Relaxed point defects in Sr4Bi6O19 (I23)

Each is one defect in a periodic cell, named by the atoms that it adds and removes. Nearby atoms may have rearranged, and its site needn't be the most stable one. Unless it was free, the lattice is the bulk crystal's, which may come from another functional.

One interstitial N atom (Bi18NO57Sr12), relaxed in r2SCAN with the lattice free:
88
Lattice="-0.06 -9.7536 0.0914 -0.0494 -0.0915 9.7445 -14.5337 14.6774 -14.6803" pbc="T T T"
Sr -13.161 6.321 -13.159
O -12.92 9.539 -12.487
O -14.427 11.792 -11.489
O -12.57 6.524 -9.94
Bi -11.355 4.829 -9.747
O -9.769 6.258 -9.721
O -13.307 9.696 -9.715
O -12.526 3.109 -9.607
N -10.04 9.538 -9.012
O -14.425 7.623 -8.002
Sr -11.708 7.795 -7.858
O -9.733 9.739 -7.825
O -7.972 4.723 -7.667
O -11.535 5.122 -7.653
O -12.955 9.863 -6.913
O -9.947 2.851 -6.6
Bi -9.752 4.89 -6.498
O -9.65 6.976 -6.528
Sr -6.255 6.302 -6.3
Sr -13.149 3.441 -6.191
O -7.572 1.762 -5.098
O -11.872 8.054 -5.086
Bi -6.47 0.034 -4.859
Bi -9.805 1.441 -4.937
O -11.168 4.91 -4.855
O -8.376 4.885 -4.863
O -4.882 4.877 -4.912
O -14.588 4.838 -4.832
Bi -13.092 9.748 -4.817
O -7.662 -1.679 -4.688
Bi -9.759 7.997 -4.63
O -11.962 11.454 -4.558
Sr -6.27 3.452 -3.51
Sr -3.539 -3.476 -3.441
Bi -9.772 4.72 -3.265
O -9.65 2.649 -3.248
O -9.711 9.585 -3.243
O -9.879 6.803 -2.978
O -6.568 0.135 -2.763
O -3.115 -0.159 -2.746
O -11.511 4.497 -2.099
O -8.036 4.851 -2.12
Sr -11.366 11.307 -1.848
O -5.082 -2.124 -1.701
O -4.751 2.071 -1.743
Bi -4.84 -0.021 -1.603
Sr -8.125 -1.46 -1.513
O -4.855 4.846 -1.429
O -6.956 3.149 -0.128
Bi -4.957 -3.294 0.039
O -2.866 -3.166 -0.022
O -6.244 -0.05 -0.008
O -3.474 -0.048 0.033
O -9.471 0.339 -0.029
Bi -4.869 3.227 -0.029
O -9.76 3.412 0.015
Bi -8.175 4.844 -0.031
O -7.005 6.568 0.027
O -0.091 -6.269 0.055
Bi -1.731 -4.904 0.087
O -0.15 -3.493 0.129
O -2.842 -6.666 0.172
O -4.886 4.839 1.348
Sr -1.359 -1.409 1.404
Bi -4.888 -0.07 1.631
O -5.08 2.05 1.715
O -4.88 -2.16 1.773
Sr -7.923 1.869 1.799
O -1.848 -4.861 2.191
O -6.619 -0.152 2.782
O -3.164 0.037 2.791
O -0.264 -7.077 3.215
Bi -0.126 -4.978 3.346
O -0.086 -0.121 3.492
Sr -3.507 3.379 3.484
O -2.139 -1.841 4.801
Bi -0.125 -8.232 4.938
Bi -0.039 -1.714 4.917
O -4.919 -1.475 4.891
Bi -3.28 -0.106 4.892
O -4.864 1.298 4.888
O -1.534 -4.951 4.961
O -2.14 1.646 5.035
O -0.036 -0.066 6.27
Bi -0.135 -4.928 6.575
O -0.148 -2.827 6.672
O -1.859 -5.061 7.717
Sr -1.459 -8.472 8.428

One interstitial Be atom (BeBi18O57Sr12), relaxed in r2SCAN with the lattice free:
88
Lattice="-0.0015 -9.7975 -0.0905 0.0195 0.0913 9.6918 -14.5513 -14.5617 14.373" pbc="T T T"
O -0.015 -0.06 0.042
Sr -1.373 -1.488 1.444
O -1.972 -4.646 2.028
O -0.132 -7.035 3.077
O -0.027 -9.734 3.441
Sr -3.439 -6.231 3.39
O -2.122 -11.499 4.636
O -4.857 -11.159 4.761
Bi -3.244 -9.753 4.754
Bi -0.049 -8.103 4.798
O -1.378 -4.816 4.816
O -2.163 -7.997 4.883
Bi -0.029 -1.546 4.907
O -0.084 -9.711 6.203
Sr -3.426 -3.49 6.212
Bi 0.002 -4.829 6.408
O -0.164 -2.725 6.616
O -6.614 -9.596 6.839
O -3.14 -9.849 6.851
O -1.673 -5.008 7.641
O -5.066 -11.816 7.846
O -4.752 -7.619 7.871
Sr -8.127 -11.341 8.01
Bi -4.861 -9.719 7.985
Sr -1.385 -8.35 8.243
O -4.828 -4.82 8.227
O -6.916 -16.337 9.374
O -2.739 -3.049 9.411
Bi -8.072 -14.624 9.537
O -9.663 -13.209 9.536
Bi -4.805 -12.999 9.549
O -9.718 -15.971 9.582
O -6.24 -9.74 9.602
O -3.462 -9.71 9.588
Bi -4.803 -6.45 9.595
O -6.917 -12.912 9.687
Bi -1.599 -4.817 9.722
O -2.736 -6.607 9.772
O -4.867 -4.843 10.994
Bi -4.828 -9.748 11.199
O -4.723 -11.845 11.293
O -5.091 -7.634 11.316
Sr -7.825 -7.836 11.453
O -7.926 -14.877 11.638
O -11.408 -14.367 11.701
O -3.114 -9.596 12.343
O -6.561 -9.845 12.369
O -9.364 -12.514 12.553
O -9.808 -16.675 12.66
Bi -9.669 -14.588 12.783
Sr -6.233 -13.17 13.007
O -9.653 -9.654 13.028
O -11.74 -21.322 14.002
O -7.636 -7.964 14.25
Bi -9.671 -11.384 14.251
Bi -12.869 -19.562 14.351
Bi -9.733 -17.86 14.37
O -11.063 -14.582 14.397
O -8.299 -14.582 14.404
O -4.856 -14.572 14.396
O -4.875 -8.293 14.439
O -14.512 -20.884 14.512
O -14.49 -18.149 14.501
O -11.796 -17.735 14.464
Bi -6.448 -9.702 14.458
O -7.6 -11.441 14.61
Sr -13.245 -22.991 15.747
O -9.698 -9.821 15.757
Sr -6.233 -6.18 15.862
Bi -9.715 -14.575 16.012
O -9.599 -16.704 16.102
O -9.863 -12.46 16.071
O -12.254 -19.775 16.378
Be -10.77 -20.006 16.826
O -7.97 -14.387 17.129
O -11.424 -14.777 17.207
Bi -14.536 -19.407 17.479
O -14.205 -17.169 17.561
Sr -11.481 -17.538 17.83
O -10.264 -19.841 18.233
O -12.461 -12.773 19.11
O -13.118 -19.361 19.267
Bi -11.294 -14.448 19.309
O -12.473 -16.125 19.606
Sr -11.251 -20.764 20.31
O -14.425 -21.508 20.892
O -12.825 -19.276 21.974
Sr -13.169 -15.911 22.656

One interstitial Co atom (Bi18CoO57Sr12, net moment 3.2 μB), relaxed in r2SCAN with the lattice free:
88
Lattice="0.0514 -9.8098 -0.0602 -0.1534 0.0597 9.7197 -14.3576 -14.7268 -14.4396" pbc="T T T"
Sr -13.056 -22.931 -12.94
O -12.673 -19.557 -12.424
Bi -14.303 -19.525 -11.064
O -12.351 -16.517 -9.821
Bi -11.187 -14.783 -9.8
O -12.371 -13.074 -9.776
O -12.559 -19.442 -9.703
Sr -10.852 -11.466 -8.511
Bi -12.014 -18.142 -8.104
O -14.407 -14.732 -8.133
O -14.014 -17.475 -7.865
O -11.329 -14.855 -7.695
O -7.854 -14.704 -7.653
O -12.977 -19.75 -6.962
O -9.523 -16.855 -6.711
O -9.687 -12.641 -6.592
Bi -9.598 -14.749 -6.533
O -9.668 -19.646 -6.356
Sr -6.12 -13.322 -6.191
Sr -13.241 -15.749 -5.922
O -11.725 -17.865 -5.141
Bi -9.607 -17.993 -4.98
O -11.014 -14.761 -4.945
O -8.248 -14.709 -4.892
Bi -9.737 -11.443 -4.878
O -7.567 -8.114 -4.93
O -11.774 -21.3 -4.806
Bi -12.953 -19.56 -4.816
O -7.628 -11.543 -4.762
O -4.803 -11.242 -4.764
Bi -6.42 -9.849 -4.818
O -4.808 -8.472 -4.812
O -4.778 -4.95 -4.777
O -9.669 -19.586 -3.57
Sr -6.213 -6.361 -3.442
O -9.611 -16.813 -3.259
Bi -9.677 -14.707 -3.299
Sr -3.454 -3.582 -3.279
O -9.731 -12.612 -3.148
O -3.083 -9.783 -2.667
O -6.56 -9.712 -2.726
O -11.442 -14.74 -2.17
O -7.962 -14.695 -2.122
O -4.926 -11.88 -1.688
Sr -10.87 -18.289 -1.608
Bi -4.836 -9.783 -1.553
O -4.784 -7.677 -1.637
O -4.844 -14.698 -1.353
Sr -8.21 -11.239 -1.442
Sr -1.478 -8.207 -1.28
O -9.717 -16.106 -0.067
O -6.937 -16.448 -0.041
Bi -8.087 -14.718 -0.028
O -9.731 -13.331 -0.034
Bi -4.861 -13.069 0.032
O -6.962 -12.975 0.004
O -9.637 -9.837 -0.016
O -6.255 -9.796 0.042
O -0.038 -6.275 0.031
O -0.004 -3.452 -0.019
O -2.826 -3.105 0.015
O -3.483 -9.786 0.092
O -0.072 -9.619 0.1
Bi -4.887 -6.516 0.097
Bi -1.64 -4.836 0.067
O -2.812 -6.589 0.237
O -4.882 -14.695 1.419
Sr -1.459 -11.119 1.387
Sr -8.236 -8.454 1.394
Bi -4.893 -9.815 1.686
O -4.863 -11.918 1.763
O -4.984 -7.713 1.813
O -1.676 -4.816 2.169
O -6.645 -9.914 2.806
O -3.187 -9.845 2.864
O -0.028 -6.905 3.234
O -0.19 -2.707 3.201
O -0.143 -9.756 3.494
Sr -3.484 -6.222 3.497
O -2.196 -8.057 4.897
Bi -0.089 -8.145 4.905
Bi -0.16 -1.572 4.913
Bi -3.336 -9.79 4.957
O -1.218 -4.897 5.026
O -2.173 -11.542 5.078
O -0.112 -7.085 6.646
Co -0.37 -5.235 6.675
O -1.889 -4.909 7.699

One interstitial F atom (Bi18FO57Sr12, net moment 1 μB), relaxed in r2SCAN with the lattice free:
88
Lattice="-0.0059 -9.7163 -0.0021 -0.025 0.002 9.7583 -14.5852 14.5625 -14.5969" pbc="T T T"
O -12.83 9.656 -12.547
O -14.517 11.829 -11.513
Bi -14.555 9.724 -11.403
O -14.59 4.874 -11.168
O -12.503 6.599 -9.823
O -13.154 9.742 -9.769
O -12.517 3.13 -9.651
Bi -11.368 4.868 -9.749
Sr -8.337 1.405 -8.306
Sr -11.113 8.321 -8.342
Bi -14.561 9.708 -8.166
O -14.493 7.618 -8.038
O -8.106 4.746 -7.662
O -11.5 4.971 -7.648
O -12.859 9.824 -6.987
O -9.874 2.762 -6.595
O -9.574 6.951 -6.586
Bi -9.8 4.851 -6.468
Sr -13.241 13.179 -6.295
O -9.746 9.721 -6.243
O -7.663 1.744 -4.98
O -11.839 7.987 -4.981
Bi -6.489 0.036 -4.871
Bi -9.761 1.627 -4.857
O -11.195 4.888 -4.861
O -14.591 8.322 -4.859
Bi -12.989 9.724 -4.888
O -7.66 -1.684 -4.792
O -8.439 4.848 -4.842
Bi -9.75 8.114 -4.849
O -11.854 11.456 -4.811
Sr -6.228 3.588 -3.548
Sr -13.258 6.24 -3.521
O -9.762 9.732 -3.466
Bi -9.789 4.868 -3.232
O -9.717 2.771 -3.122
O -9.828 6.97 -3.12
O -3.173 -0.139 -2.801
O -6.631 0.097 -2.777
O -11.519 4.803 -2.09
O -8.038 4.962 -2.081
O -5.045 -2.061 -1.707
O -4.836 2.119 -1.744
Bi -4.907 0.038 -1.626
Sr -8.341 -1.395 -1.365
Sr -11.128 1.386 -1.355
O -5.018 4.872 -1.356
O -2.79 -3.138 -0.276
O -2.782 -6.58 -0.021
Bi -1.613 -4.868 -0.04
Bi -4.891 -3.242 -0.005
O -9.727 -0.009 0.039
O -6.278 0.031 0.011
O -3.501 0.025 -0.031
O -6.996 3.128 0.002
Bi -4.886 3.259 0
O -9.793 3.467 -0.021
Bi -8.16 4.841 0.003
O -9.764 6.246 0.002
O -6.989 6.573 0.257
Sr -1.429 -1.387 1.333
O -4.769 -4.841 1.365
Bi -4.873 0.034 1.606
O -4.745 -2.066 1.697
O -4.938 2.117 1.736
O -1.723 -4.74 2.044
O -3.145 0.093 2.748
O -6.607 -0.146 2.774
O -0.056 -6.936 3.082
Sr -6.646 6.567 3.117
Sr -3.53 -6.104 3.518
F -5.686 4.658 4.086
Bi -0.017 -8.077 4.818
O -1.32 -4.86 4.797
O -2.109 -1.664 4.759
Bi -0.015 -1.59 4.813
Bi -3.287 0.051 4.841
O -4.895 -1.332 4.87
O -4.906 1.432 4.86
O -2.11 1.756 4.94
O -4.07 -5.147 5.696
O -0.026 -9.699 6.207
Sr -3.154 -3.096 6.62
O -0.192 -2.753 6.551
O -1.678 -4.952 7.622
Sr -1.444 -8.297 8.272
O -0.033 -3.461 9.714
O -0.07 0.001 9.682

One interstitial B atom (BBi18O57Sr12), relaxed in r2SCAN with the lattice free:
88
Lattice="0.0068 -9.7255 0.0005 -0.1203 -0.001 9.8352 -14.3549 -14.5771 -14.5711" pbc="T T T"
O -14.306 -24.226 -14.515
O -14.35 -20.773 -14.498
O -12.603 -19.513 -12.396
O -14.239 -17.372 -11.341
O -14.329 -14.674 -10.964
O -12.343 -12.641 -9.912
O -9.627 -13.281 -9.754
Bi -11.304 -14.629 -9.734
Bi -14.336 -22.712 -9.644
O -12.982 -19.418 -9.418
O -10.663 -18.877 -9.273
O -12.289 -17.119 -9.303
B -11.939 -18.455 -9.246
Sr -8.406 -17.887 -8.309
O -14.188 -14.658 -8.239
Sr -11.307 -21.149 -7.998
O -14.213 -21.562 -7.84
O -7.876 -14.701 -7.632
O -11.316 -14.264 -7.523
O -12.778 -19.27 -6.761
O -9.786 -16.608 -6.579
Bi -9.589 -14.488 -6.472
O -9.426 -12.379 -6.546
O -9.6 -19.385 -6.228
Sr -13.002 -15.84 -6.096
O -7.472 -7.932 -5.074
O -11.702 -21.119 -4.922
Bi -9.549 -17.765 -4.885
O -8.199 -14.471 -4.854
Bi -6.35 -9.674 -4.907
O -4.782 -14.562 -4.802
O -10.961 -14.517 -4.85
Bi -9.617 -11.261 -4.816
Bi -12.858 -19.376 -4.669
O -7.52 -11.401 -4.604
O -11.649 -17.635 -4.51
O -9.586 -19.351 -3.458
Sr -6.209 -15.96 -3.411
Sr -3.452 -13.139 -3.363
Sr -13.028 -13.117 -3.272
O -9.232 -16.599 -3.19
Bi -9.605 -14.516 -3.236
O -9.749 -12.42 -3.092
O -6.457 -9.553 -2.802
O -3.064 -9.857 -2.736
O -11.311 -14.873 -2.167
O -7.898 -14.302 -2.037
Sr -11.058 -17.575 -1.843
Sr -7.721 -11.575 -1.828
O -5.058 -11.797 -1.662
O -4.684 -7.593 -1.669
Bi -4.779 -9.68 -1.565
O -4.82 -14.568 -1.293
Sr -1.372 -8.254 -1.326
O -2.767 -3.077 -0.079
O -6.917 -16.309 -0.016
O -9.601 -16.083 0.033
O -6.213 -9.703 0.025
Bi -8.133 -14.608 0.084
Bi -4.844 -12.966 0.102
O -3.439 -9.724 0.083
Bi -4.844 -6.476 0.096
Bi -1.656 -4.842 0.101
O -0.021 -3.446 0.1
O -6.938 -12.89 0.197
O -2.752 -6.608 0.213
Sr -1.36 -11.06 1.451
O -4.82 -4.856 1.487
Bi -4.877 -9.713 1.691
O -4.778 -11.807 1.821
O -4.938 -7.627 1.836
O -1.806 -4.709 2.185
O -6.628 -9.831 2.842
O -3.145 -9.654 2.873
O -0.224 -6.976 3.171
Bi -0.053 -4.897 3.282
Sr -6.267 -13.177 3.585
Sr -3.512 -6.251 3.62
O -2.143 -11.5 4.902
O -4.833 -8.321 4.947
O -4.902 -11.111 4.969
Bi -3.255 -9.751 4.974
O -1.368 -4.923 4.971
Bi -0.059 -1.737 5.03
O -2.06 -8.048 5.142
Bi -0.204 -4.907 6.727
O -0.358 -2.815 6.807
O -1.94 -5.078 7.827
